Relaxed structures from a DFT study of the coincidence interface of NiAl(110) with Al-terminated α-Al2O3(0001)

They can include metastable forms and reference structures, such as a clean host or a free molecule. Learned potentials proposed many of the starting structures, and made any amorphous part.

A slab (Al72Ni32O60), relaxed in r2SCAN with the first 164 atoms held:
164
Lattice="0 8.0993 0 -11.4542 -4.0497 0 0 0 28.9597" pbc="T T F"
Al -7.997 4.572 6.272
Ni -9.401 2.545 6.441
Al -10.827 0.524 6.233
Al -7.974 0.527 6.219
Al -5.127 0.527 6.2
Al -2.207 0.519 6.223
Al -5.112 4.57 6.224
Al -2.239 4.575 6.228
Al -10.803 -3.528 6.264
Ni -9.4 -1.49 6.427
Ni -6.573 -1.501 6.378
Ni -3.67 2.54 6.379
Ni -0.769 2.546 6.397
Ni -6.575 2.559 6.396
Ni -3.674 6.604 6.381
Ni -0.768 6.594 6.412
Al -10.814 -1.511 8.342
Al -7.98 -1.517 8.333
Al -5.13 -1.504 8.252
Ni -9.392 0.52 8.348
Ni -6.567 0.53 8.346
Ni -3.671 0.52 8.29
Al -5.121 2.545 8.263
Al -2.231 2.548 8.263
Al -7.966 2.554 8.348
Al -2.211 6.59 8.275
Ni -0.773 0.517 8.401
Al -10.829 2.546 8.358
Ni -6.542 4.568 8.393
Ni -3.696 4.571 8.361
Ni -0.788 4.565 8.363
Ni -9.407 4.57 8.5
Ni -3.718 2.519 10.192
Ni -3.645 6.627 10.151
Ni -6.543 -1.567 10.278
Al -5.11 0.465 10.304
Al -2.268 0.564 10.33
Ni -9.374 2.473 10.33
Ni -0.81 2.542 10.274
Ni -6.462 2.565 10.325
Al -2.299 4.527 10.349
Ni -9.407 -1.521 10.383
Al -10.826 0.538 10.389
Al -7.937 0.492 10.378
Ni -0.848 6.59 10.353
Al -7.997 4.529 10.491
Al -5.035 4.636 10.463
Al -10.799 -3.61 10.559
Ni -4.999 -1.496 12.232
Ni -2.383 2.711 12.248
Ni -0.91 4.59 12.243
Ni -9.378 0.343 12.348
Ni -6.388 0.522 12.275
Ni -3.713 0.546 12.306
Ni -0.955 0.579 12.316
Al -7.927 2.45 12.339
Al -2.415 6.561 12.291
Al -11.022 -1.508 12.39
Al -7.765 -1.534 12.412
Al -4.932 2.601 12.371
Ni -6.475 4.459 12.376
Al -11.248 1.301 14.066
Al -2.305 1.324 14.138
Al -4.714 5.352 14.1
Al -2.17 4.033 14.428
Al -11.372 -3.889 14.51
Al -4.707 0.021 14.503
Al -8.97 -0.006 14.671
Al -6.946 3.976 14.667
O -10.695 2.661 15.134
O -3.822 4.134 15.199
O -1.367 5.414 15.33
O -3.865 6.636 15.299
O -10.619 -2.61 15.386
O -8.351 -1.448 15.379
O -6.149 0.032 15.436
O -10.701 0.124 15.389
O -1.566 0.103 15.371
O -3.704 1.332 15.358
O -8.328 1.397 15.446
O -6.083 2.636 15.393
O -1.565 2.598 15.355
O -8.482 4.092 15.407
O -5.984 5.368 15.429
Al -4.556 2.718 16.238
Al -2.282 6.75 16.216
Al -11.426 -1.336 16.281
Al -6.856 -1.334 16.307
Al -9.155 2.716 16.267
Al -9.143 -2.7 16.509
Al -6.851 1.358 16.537
Al -2.283 1.332 16.746
Al -4.585 5.416 16.737
Al -0.015 5.372 16.732
O -3.003 -0.124 17.545
O -3.145 2.718 17.531
O -9.88 3.952 17.524
O -2.967 5.49 17.521
O -0.86 6.764 17.523
O -7.575 -2.597 17.567
O -5.429 -1.358 17.603
O -10.019 -1.339 17.555
O -7.55 -0.086 17.589
O -9.895 1.469 17.571
O -5.264 1.463 17.555
O -0.707 1.457 17.59
O -7.727 2.691 17.588
O -0.714 3.937 17.551
O -5.25 3.96 17.566
Al -11.426 -4.039 18.435
Al -9.141 0.012 18.426
Al -4.598 0.025 18.442
Al -6.88 4.058 18.425
Al -2.288 4.052 18.451
Al -11.419 -1.365 18.884
Al -6.876 -1.358 18.885
Al -9.136 2.699 18.867
Al -4.586 2.687 18.866
Al -2.28 6.748 18.868
O -1.56 5.31 19.744
O -10.72 -2.794 19.772
O -8.444 -1.265 19.793
O -3.851 -1.269 19.774
O -10.591 0.003 19.764
O -6.005 0 19.779
O -1.424 0 19.752
O -8.443 1.261 19.776
O -3.846 1.26 19.753
O -10.73 2.787 19.766
O -6.145 2.787 19.784
O -1.565 2.785 19.768
O -3.712 4.049 19.753
O -8.302 4.053 19.776
O -6.145 5.308 19.772
Al -9.154 -2.698 20.794
Al -11.444 1.353 20.777
Al -6.868 1.353 20.785
Al -2.284 1.351 20.779
Al -4.579 5.402 20.782
Al -9.16 -0.005 21.031
Al -4.579 -0.008 21.031
Al -11.447 4.042 21.026
Al -6.868 4.045 21.029
Al -2.288 4.041 21.027
O -0.84 1.269 21.944
O -2.939 2.66 21.946
O -3.127 5.316 21.943
O -0.651 6.709 21.942
O -9.811 -1.388 21.963
O -5.224 -1.39 21.959
O -7.648 0.118 21.967
O -3.064 0.117 21.954
O -10.006 1.27 21.954
O -5.418 1.266 21.954
O -7.513 2.662 21.961
O -9.941 4.162 21.965
O -5.353 4.167 21.96
O -0.776 4.165 21.951
O -7.709 5.316 21.963
Al -6.88 -1.35 22.18
Al -9.167 2.696 22.175
Al -4.592 2.698 22.18
Al -0.009 2.698 22.182
Al -2.302 6.748 22.175

A slab (Al74Ni34O60), relaxed in r2SCAN with the first 168 atoms held:
168
Lattice="0 8.0993 0 -11.4542 -4.0497 0 0 0 28.9597" pbc="T T F"
Al -7.525 -0.731 5.998
Ni -8.957 -2.757 6.194
Al -10.376 -0.733 6.011
Al -4.651 -0.721 6.022
Al -10.386 3.323 6.012
Al -7.528 3.323 6.003
Al -4.653 3.313 5.997
Al -1.781 3.32 5.987
Al -1.778 7.368 5.988
Ni -8.961 1.297 6.187
Ni -6.112 1.295 6.187
Ni -3.181 1.293 6.181
Ni -0.353 1.295 6.193
Ni -6.085 5.347 6.179
Ni -3.229 5.345 6.161
Ni -0.347 5.337 6.167
Al -10.392 -2.751 8.108
Ni -6.118 -0.717 8.139
Ni -3.174 -0.721 8.134
Al -10.386 1.299 8.094
Al -7.55 1.301 8.097
Al -4.632 1.298 8.054
Al -1.763 1.298 8.114
Ni -6.094 3.316 8.117
Ni -3.205 3.316 8.108
Ni -0.357 3.314 8.136
Al -1.797 5.347 8.055
Al -7.51 5.35 8.084
Al -4.65 5.358 8.081
Ni -8.945 -0.728 8.151
Ni -8.964 3.317 8.154
Ni -0.368 7.365 8.156
Ni -8.954 -2.745 10.037
Ni -6.083 1.315 9.997
Ni -0.394 5.361 10.025
Al -4.64 -0.694 10.081
Ni -8.991 1.344 10.133
Ni -3.176 1.329 10.082
Al -4.65 3.37 10.103
Ni -6.055 5.388 10.086
Ni -3.22 5.385 10.065
Al -10.362 -0.679 10.165
Ni -0.349 1.367 10.174
Al -10.4 3.391 10.192
Al -7.514 3.411 10.176
Al -1.81 3.398 10.169
Al -7.557 -0.759 10.27
Al -1.76 7.369 10.264
Al -7.38 1.387 11.971
Al -4.657 1.376 11.96
Al -10.679 1.541 12.116
Ni -0.352 3.428 12.121
Ni -7.53 5.421 12.141
Al -4.614 5.444 12.139
Al -10.169 -2.618 12.174
Ni -5.964 -0.634 12.174
Ni -3.315 -0.577 12.164
Al -1.808 1.445 12.206
Ni -8.893 3.291 12.194
Ni -6.049 3.444 12.218
Ni -3.267 3.408 12.216
Ni -1.823 5.421 12.178
Ni -0.363 7.7 12.333
Ni -9.098 -0.292 12.377
Al -7.525 -1.214 13.963
Al -4.635 2.855 14.116
Al -2.162 6.787 14.066
Al -10.656 -0.339 14.228
Al -8.597 1.369 14.238
Al -4.675 -0.081 14.434
Al -7.075 4.105 14.366
Al -2.204 4.051 14.363
Al -11.365 -3.944 14.624
O -7.65 -2.52 15.311
O -3.031 -0.091 15.305
O -7.572 0.068 15.267
O -10.003 1.375 15.288
O -5.272 1.481 15.265
O -7.742 2.631 15.302
O -3.174 2.767 15.335
O -5.38 4.002 15.336
O -0.676 4.027 15.326
O -2.991 5.506 15.284
O -5.457 -1.337 15.4
O -0.778 1.429 15.423
O -0.867 6.793 15.408
O -10.056 -1.4 15.454
O -9.852 4.007 15.465
Al -2.333 1.356 16.209
Al -4.588 5.422 16.2
Al -9.191 -2.668 16.292
Al -6.817 1.373 16.28
Al -0.022 5.427 16.305
Al -6.854 -1.318 16.642
Al -0.028 2.664 16.627
Al -9.189 2.763 16.618
Al -4.567 2.756 16.701
Al -2.299 6.786 16.699
O -6.169 0.139 17.534
O -8.304 1.389 17.525
O -3.732 1.369 17.524
O -6.162 2.627 17.542
O -1.616 2.628 17.55
O -3.876 4.197 17.53
O -6.01 5.419 17.542
O -10.595 -2.675 17.627
O -8.436 -1.419 17.558
O -10.785 0.113 17.566
O -1.613 0.12 17.583
O -10.753 2.61 17.571
O -8.441 4.177 17.551
O -1.442 5.426 17.565
O -3.884 6.673 17.552
Al -9.177 0.019 18.397
Al -4.587 0.019 18.43
Al -0.007 0.01 18.447
Al -6.876 4.078 18.432
Al -2.293 4.065 18.434
Al -9.18 -2.663 18.884
Al -6.902 1.389 18.874
Al -2.294 1.388 18.858
Al -4.596 5.442 18.853
Al -0.007 5.422 18.886
O -5.314 -1.226 19.746
O -7.739 0.029 19.749
O -3.027 2.818 19.748
O -5.446 4.078 19.746
O -9.889 -1.228 19.77
O -3.161 0.031 19.754
O -9.882 1.294 19.771
O -5.308 1.297 19.752
O -0.733 1.29 19.791
O -7.6 2.822 19.757
O -10.026 4.071 19.781
O -0.871 4.072 19.769
O -7.595 5.344 19.774
O -3.02 5.343 19.765
O -0.726 6.861 19.77
Al -6.881 -1.321 20.772
Al -9.171 2.725 20.786
Al -4.59 2.727 20.769
Al -0.006 2.723 20.785
Al -2.298 6.775 20.776
Al -9.169 0.035 21.014
Al -4.587 0.037 21.014
Al -0.003 0.033 21.039
Al -6.877 4.087 21.022
Al -2.297 4.083 21.023
O -8.322 -1.236 21.944
O -3.747 -1.238 21.937
O -6.097 -0.084 21.943
O -8.516 1.415 21.947
O -3.937 1.419 21.937
O -6.034 2.81 21.937
O -3.811 3.961 21.947
O -6.224 5.47 21.943
O -10.808 -2.633 21.964
O -10.679 -0.086 21.955
O -1.52 -0.093 21.961
O -10.616 2.806 21.961
O -1.456 2.811 21.951
O -8.385 3.963 21.959
O -1.651 5.466 21.951
Al -9.153 -2.667 22.174
Al -11.451 1.378 22.184
Al -6.864 1.381 22.175
Al -2.284 1.378 22.166
Al -4.572 5.431 22.17

A slab (Al75Ni35O60), relaxed in r2SCAN with the first 170 atoms held:
170
Lattice="0 8.0993 0 -11.4542 -4.0497 0 0 0 28.9597" pbc="T T F"
Al -7.687 4.967 5.921
Ni -9.127 2.946 6.096
Al -10.566 -3.132 5.925
Al -10.545 0.914 5.916
Al -7.707 0.913 5.914
Al -4.824 0.913 5.908
Al -1.954 0.924 5.896
Al -4.835 4.971 5.888
Al -1.965 4.961 5.912
Ni -9.129 -1.118 6.137
Ni -6.287 -1.104 6.1
Ni -3.383 -1.104 6.07
Ni -6.249 2.938 6.083
Ni -3.403 2.945 6.076
Ni -0.506 2.947 6.11
Ni -0.544 6.988 6.088
Ni -9.127 -3.153 8.023
Al -7.697 -1.12 8.046
Al -4.82 -1.1 7.971
Ni -6.265 0.919 8.018
Ni -3.366 0.927 8.029
Al -10.578 2.933 7.998
Al -7.671 2.935 7.99
Al -4.816 2.938 7.992
Al -1.967 2.945 7.986
Ni -6.227 4.97 8.049
Ni -3.425 4.976 8.023
Ni -0.528 4.965 8.027
Al -1.979 6.988 7.997
Al -10.554 -1.122 8.059
Ni -9.127 0.913 8.063
Ni -0.564 0.916 8.067
Ni -9.121 2.932 9.937
Al -10.605 -3.162 10.045
Ni -6.205 -1.102 9.988
Ni -3.402 -1.125 9.99
Al -4.793 0.87 9.994
Ni -6.188 2.903 10.014
Ni -3.406 2.933 9.988
Ni -0.58 2.932 10.026
Al -7.632 4.936 10.023
Al -2.008 4.913 9.996
Ni -0.613 6.948 10.024
Ni -9.118 -1.175 10.141
Al -10.536 0.846 10.076
Al -7.707 0.855 10.069
Al -4.831 4.983 10.148
Al -1.977 0.933 10.16
Al -10.635 2.805 11.89
Al -7.619 2.819 11.901
Ni -9.088 4.878 11.907
Ni -6.126 0.797 11.991
Ni -0.676 4.815 11.984
Ni -4.835 -1.263 12.13
Al -10.678 -1.209 12.107
Al -7.515 -1.227 12.072
Ni -3.502 0.7 12.105
Al -4.7 2.813 12.084
Ni -2.032 2.792 12.136
Ni -3.322 4.805 12.095
Al -2.091 6.865 12.082
Ni -0.555 0.721 12.238
Ni -6.242 4.736 12.243
Ni -9.052 0.732 12.419
Ni -9.145 3.005 13.563
Al -11.306 1.317 14.02
Al -7.021 1.343 14.028
Al -2.217 1.346 13.956
Al -4.63 5.402 13.959
Al -9.209 -2.671 14.078
Al -4.609 -0.012 14.265
Al -2.268 4.046 14.264
Al -11.442 4.033 14.449
Al -6.857 4.025 14.448
Al -9.145 -0.026 14.585
O -6.192 0.072 15.289
O -1.581 0.073 15.34
O -3.72 1.319 15.274
O -6.18 2.558 15.31
O -1.584 2.587 15.306
O -3.875 4.125 15.27
O -1.404 5.384 15.276
O -3.893 6.634 15.28
O -10.579 -2.714 15.377
O -8.447 -1.501 15.364
O -10.747 0.078 15.388
O -10.742 2.585 15.404
O -8.433 4.113 15.429
O -6.014 5.37 15.375
O -8.3 1.296 15.506
Al -4.563 2.678 16.148
Al -6.839 -1.361 16.223
Al -0.035 2.681 16.227
Al -2.311 6.719 16.158
Al -9.161 2.679 16.328
Al -2.312 1.303 16.627
Al -4.583 5.355 16.627
Al -9.169 -2.734 16.731
Al -6.861 1.311 16.697
Al -0.028 5.366 16.69
O -5.448 -1.382 17.53
O -3.006 -0.144 17.509
O -5.275 1.413 17.524
O -0.715 1.423 17.534
O -3.168 2.667 17.503
O -5.291 3.903 17.511
O -0.72 3.912 17.536
O -2.994 5.464 17.502
O -0.884 6.725 17.534
O -7.576 -2.627 17.571
O -10.042 -1.367 17.557
O -7.575 -0.146 17.558
O -9.889 1.427 17.593
O -7.74 2.666 17.593
O -9.876 3.919 17.582
Al -9.167 -0.022 18.446
Al -4.58 -0.031 18.4
Al -6.861 4.028 18.43
Al -2.312 4.019 18.395
Al -0.026 8.078 18.427
Al -4.581 2.65 18.819
Al -2.295 6.702 18.822
Al -6.87 -1.394 18.859
Al -9.163 2.66 18.905
Al -0.003 2.659 18.858
O -3.869 -1.305 19.735
O -6.018 -0.032 19.742
O -1.442 -0.038 19.737
O -3.863 1.221 19.725
O -1.586 2.746 19.741
O -3.731 4.013 19.719
O -6.152 5.272 19.746
O -1.576 5.273 19.729
O -10.742 -2.823 19.755
O -8.45 -1.299 19.774
O -10.603 -0.037 19.762
O -8.447 1.221 19.771
O -6.152 2.749 19.757
O -10.749 2.751 19.776
O -8.309 4.02 19.773
Al -2.3 1.315 20.749
Al -9.171 -2.73 20.784
Al -6.874 1.316 20.772
Al -4.585 5.363 20.75
Al -0.012 5.366 20.771
Al -9.173 -0.043 21.035
Al -4.589 -0.043 20.991
Al -6.88 4.009 21.02
Al -2.3 4.005 20.987
Al -0.012 8.055 21.019
O -5.234 -1.425 21.922
O -3.08 0.08 21.923
O -10.018 1.235 21.949
O -5.427 1.228 21.927
O -0.859 1.233 21.929
O -7.528 2.624 21.946
O -2.95 2.625 21.915
O -5.364 4.131 21.938
O -0.795 4.128 21.932
O -7.72 5.284 21.948
O -3.143 5.277 21.912
O -0.666 6.674 21.941
O -9.826 -1.425 21.956
O -7.655 0.079 21.956
O -9.954 4.129 21.955
Al -4.601 2.661 22.147
Al -2.321 6.71 22.148
Al -6.883 -1.387 22.168
Al -9.182 2.663 22.178
Al -0.028 2.662 22.161

A slab (Al74Ni34O60), relaxed in r2SCAN with the first 168 atoms held:
168
Lattice="0 8.0993 0 -11.4542 -4.0497 0 0 0 28.9597" pbc="T T F"
Al -7.757 4.855 6.021
Ni -9.195 2.839 6.207
Al -10.639 -3.243 6.022
Al -10.632 0.816 6.012
Al -7.766 0.817 6.009
Al -4.893 0.815 6.012
Al -2.043 0.818 6.006
Al -4.901 4.862 6.003
Al -2.051 4.86 6.023
Ni -9.203 -1.219 6.19
Ni -6.335 -1.208 6.176
Ni -3.46 -1.207 6.172
Ni -6.314 2.837 6.213
Ni -3.485 2.843 6.201
Ni -0.61 2.841 6.191
Ni -0.624 6.887 6.203
Ni -9.196 -3.246 8.128
Al -10.632 -1.224 8.103
Al -7.769 -1.224 8.089
Al -4.883 -1.208 8.064
Ni -9.197 0.806 8.13
Ni -6.323 0.816 8.13
Ni -0.646 0.807 8.149
Al -10.643 2.829 8.109
Al -7.746 2.829 8.111
Al -4.899 2.832 8.135
Al -2.054 2.839 8.094
Ni -0.618 4.866 8.136
Al -2.054 6.879 8.109
Ni -3.456 0.819 8.166
Ni -6.293 4.867 8.152
Ni -3.498 4.862 8.174
Ni -6.304 -1.233 10.006
Al -10.675 -3.286 10.12
Ni -9.194 -1.276 10.141
Al -10.621 0.756 10.139
Al -7.766 0.754 10.138
Ni -9.179 2.807 10.091
Ni -3.497 2.812 10.116
Ni -0.624 2.813 10.059
Al -7.714 4.791 10.129
Ni -0.668 6.839 10.129
Ni -3.465 6.859 10.087
Al -4.907 0.735 10.174
Ni -6.296 2.777 10.163
Al -2.04 4.786 10.163
Al -2.046 0.829 10.266
Al -4.919 4.873 10.306
Al -7.575 -1.414 12.036
Al -10.62 2.753 12.027
Ni -9.208 4.793 12.04
Al -10.787 -1.35 12.122
Al -7.789 2.679 12.145
Ni -4.928 -1.348 12.184
Ni -9.162 0.606 12.242
Ni -3.568 0.647 12.211
Ni -6.36 0.663 12.163
Al -4.793 2.706 12.222
Ni -2.02 2.739 12.18
Ni -3.346 4.709 12.201
Ni -0.594 4.779 12.182
Al -2.163 6.773 12.193
Ni -0.603 0.574 12.31
Ni -6.358 4.541 12.39
Al -10.582 1.042 14.079
Al -2.229 1.351 14.058
Al -4.619 5.39 14.083
Al -9.094 -2.597 14.177
Al -7.8 0.208 14.264
Al -4.661 0.044 14.38
Al -2.132 4.119 14.417
Al -11.439 3.99 14.517
Al -6.801 3.906 14.626
O -8.298 -1.391 15.234
O -6.217 0.021 15.319
O -3.687 1.328 15.328
O -10.645 2.551 15.253
O -1.553 2.582 15.337
O -3.812 4.149 15.324
O -3.893 6.674 15.317
O -10.531 -2.711 15.36
O -1.557 0.087 15.388
O -8.277 1.417 15.431
O -8.427 4.172 15.387
O -5.968 5.35 15.437
O -1.45 5.424 15.418
O -10.766 0.046 15.473
O -6.061 2.594 15.467
Al -4.503 2.702 16.242
Al -2.304 6.74 16.234
Al -11.429 -1.36 16.257
Al -6.823 -1.384 16.309
Al -9.136 2.679 16.284
Al -6.832 1.371 16.62
Al -2.271 1.316 16.706
Al -0.037 5.339 16.655
Al -4.556 5.364 16.72
Al -9.15 -2.741 16.768
O -7.556 -2.615 17.584
O -10.001 -1.378 17.575
O -5.425 -1.372 17.587
O -7.546 -0.117 17.559
O -2.986 -0.127 17.56
O -5.252 1.419 17.573
O -0.674 1.424 17.561
O -9.881 1.452 17.581
O -7.725 2.7 17.593
O -3.129 2.68 17.559
O -9.869 3.919 17.56
O -5.241 3.932 17.605
O -0.701 3.905 17.598
O -2.986 5.487 17.59
O -0.851 6.736 17.557
Al -9.144 0.008 18.417
Al -4.567 -0.008 18.455
Al -11.45 4.024 18.457
Al -6.842 4.03 18.468
Al -2.278 4.036 18.461
Al -11.433 -1.377 18.889
Al -6.851 -1.365 18.904
Al -9.14 2.663 18.892
Al -4.563 2.659 18.881
Al -2.268 6.714 18.878
O -10.716 -2.816 19.774
O -8.43 -1.289 19.787
O -3.845 -1.287 19.792
O -10.576 -0.021 19.774
O -5.994 -0.017 19.788
O -1.418 -0.023 19.774
O -8.421 1.235 19.775
O -3.838 1.236 19.78
O -10.721 2.764 19.792
O -6.135 2.762 19.798
O -1.557 2.753 19.796
O -8.291 4.031 19.783
O -3.703 4.019 19.785
O -6.136 5.29 19.786
O -1.554 5.286 19.781
Al -9.147 -2.719 20.8
Al -11.437 1.327 20.794
Al -6.856 1.331 20.802
Al -2.274 1.327 20.803
Al -4.564 5.378 20.8
Al -9.149 -0.031 21.03
Al -4.566 -0.03 21.048
Al -11.439 4.019 21.044
Al -2.277 4.016 21.048
Al -6.86 4.022 21.053
O -9.8 -1.411 21.965
O -5.217 -1.412 21.973
O -7.64 0.093 21.971
O -3.054 0.091 21.977
O -9.991 1.243 21.96
O -5.41 1.244 21.972
O -0.827 1.242 21.967
O -7.51 2.638 21.974
O -2.925 2.635 21.978
O -9.928 4.143 21.976
O -5.347 4.143 21.979
O -0.764 4.142 21.975
O -7.703 5.296 21.973
O -3.12 5.291 21.969
O -0.635 6.686 21.968
Al -11.452 -1.376 22.194
Al -6.871 -1.373 22.199
Al -9.164 2.673 22.196
Al -4.579 2.675 22.195
Al -2.288 6.721 22.192

A slab (Al74Ni34O60), relaxed in r2SCAN with the first 168 atoms held:
168
Lattice="0 8.0993 0 -11.4542 -4.0497 0 0 0 28.9597" pbc="T T F"
Al -8.02 4.932 6.039
Ni -9.45 2.918 6.218
Al -10.899 -3.167 6.034
Al -10.885 0.891 6.02
Al -8.031 0.891 6.022
Al -5.168 0.889 6.029
Al -2.31 0.895 6.008
Al -5.177 4.939 6.014
Al -2.322 4.933 6.027
Ni -9.455 -1.144 6.212
Ni -6.611 -1.133 6.198
Ni -3.737 -1.133 6.184
Ni -6.583 2.911 6.226
Ni -3.765 2.918 6.209
Ni -0.866 2.919 6.199
Ni -0.89 6.96 6.206
Ni -9.452 -3.172 8.147
Al -10.89 -1.152 8.115
Al -8.032 -1.152 8.128
Al -5.165 -1.133 8.083
Ni -0.915 0.884 8.148
Al -10.906 2.903 8.108
Al -8.007 2.906 8.128
Al -2.323 2.914 8.088
Ni -0.872 4.939 8.123
Al -2.32 6.952 8.108
Ni -9.447 0.884 8.151
Ni -6.602 0.889 8.155
Ni -3.724 0.894 8.165
Al -5.171 2.903 8.153
Ni -6.563 4.935 8.189
Ni -3.784 4.937 8.17
Al -10.946 -3.222 10.114
Ni -6.57 -1.162 10.061
Ni -3.737 -1.174 10.075
Al -10.882 0.813 10.136
Ni -9.444 2.877 10.085
Ni -3.75 2.89 10.126
Ni -0.902 2.888 10.052
Al -2.309 4.867 10.114
Ni -0.924 6.902 10.13
Ni -9.469 -1.217 10.177
Al -8.044 0.817 10.193
Al -5.147 0.816 10.163
Ni -6.575 2.853 10.191
Al -7.986 4.876 10.174
Al -2.305 0.888 10.264
Al -5.19 4.942 10.342
Ni -9.511 -3.287 12.042
Al -10.87 2.762 12.024
Al -11.067 -1.321 12.145
Al -7.868 -1.25 12.118
Ni -6.497 0.774 12.088
Ni -0.902 4.791 12.129
Ni -5.164 -1.299 12.205
Ni -3.801 0.707 12.236
Al -8.076 2.702 12.178
Ni -2.273 2.741 12.186
Al -5.059 2.795 12.237
Ni -3.554 4.727 12.171
Al -2.438 6.822 12.167
Ni -9.541 0.639 12.318
Ni -0.823 0.591 12.288
Ni -6.711 4.635 12.446
Al -2.311 1.325 14.049
Al -11.306 1.225 14.12
Al -4.706 5.445 14.071
Al -9.02 -2.734 14.156
Al -4.751 0.065 14.423
Al -2.297 4.038 14.35
Al -11.452 -4.037 14.487
Al -8.913 0.099 14.548
Al -6.81 3.869 14.647
O -10.538 -2.705 15.34
O -3.694 1.324 15.349
O -10.724 2.595 15.316
O -1.555 2.585 15.315
O -3.851 4.14 15.334
O -1.384 5.367 15.313
O -3.882 6.646 15.301
O -8.402 -1.469 15.351
O -6.166 0.004 15.439
O -10.665 0.071 15.392
O -1.575 0.075 15.374
O -8.433 4.13 15.414
O -5.996 5.34 15.447
O -8.303 1.406 15.481
O -6.059 2.571 15.462
Al -11.436 -1.358 16.229
Al -2.301 6.717 16.201
Al -6.828 -1.367 16.303
Al -9.15 2.685 16.305
Al -4.521 2.686 16.267
Al -6.83 1.317 16.567
Al -11.451 1.315 16.727
Al -2.28 1.301 16.698
Al -4.568 5.358 16.715
Al -9.147 -2.727 16.764
O -0.676 1.424 17.547
O -0.695 3.91 17.548
O -2.962 5.469 17.541
O -0.86 6.731 17.543
O -7.559 -2.629 17.6
O -10.016 -1.363 17.567
O -5.423 -1.401 17.614
O -7.557 -0.135 17.586
O -2.99 -0.145 17.552
O -9.88 1.441 17.609
O -5.258 1.422 17.591
O -7.726 2.684 17.603
O -3.125 2.67 17.557
O -9.87 3.924 17.568
O -5.242 3.924 17.61
Al -4.577 -0.017 18.446
Al -2.278 4.025 18.444
Al -9.132 -0.004 18.453
Al -11.45 4.026 18.452
Al -6.845 4.016 18.468
Al -11.426 -1.387 18.879
Al -6.85 -1.383 18.905
Al -4.569 2.648 18.885
Al -9.125 2.662 18.905
Al -2.277 6.711 18.864
O -10.714 -2.82 19.77
O -8.433 -1.297 19.801
O -3.842 -1.301 19.788
O -10.579 -0.03 19.774
O -5.996 -0.03 19.798
O -1.416 -0.029 19.758
O -8.424 1.228 19.796
O -3.837 1.225 19.778
O -10.722 2.758 19.784
O -6.135 2.754 19.813
O -1.554 2.751 19.771
O -8.291 4.023 19.799
O -3.701 4.016 19.771
O -6.139 5.277 19.8
O -1.549 5.277 19.753
Al -9.146 -2.727 20.81
Al -11.438 1.322 20.787
Al -6.854 1.321 20.813
Al -2.274 1.32 20.788
Al -4.565 5.368 20.797
Al -4.565 -0.039 21.044
Al -11.439 4.011 21.036
Al -2.277 4.01 21.029
Al -9.149 -0.038 21.05
Al -6.858 4.014 21.063
O -9.805 -1.42 21.974
O -5.209 -1.421 21.976
O -7.639 0.082 21.986
O -3.051 0.085 21.97
O -9.997 1.239 21.965
O -5.405 1.233 21.977
O -0.829 1.236 21.952
O -7.508 2.629 21.988
O -2.922 2.629 21.958
O -9.933 4.133 21.976
O -5.341 4.135 21.986
O -0.767 4.135 21.958
O -7.703 5.288 21.986
O -3.115 5.281 21.957
O -0.64 6.678 21.954
Al -6.864 -1.382 22.201
Al -9.163 2.666 22.2
Al -4.574 2.665 22.193
Al -0.004 2.668 22.19
Al -2.292 6.714 22.187
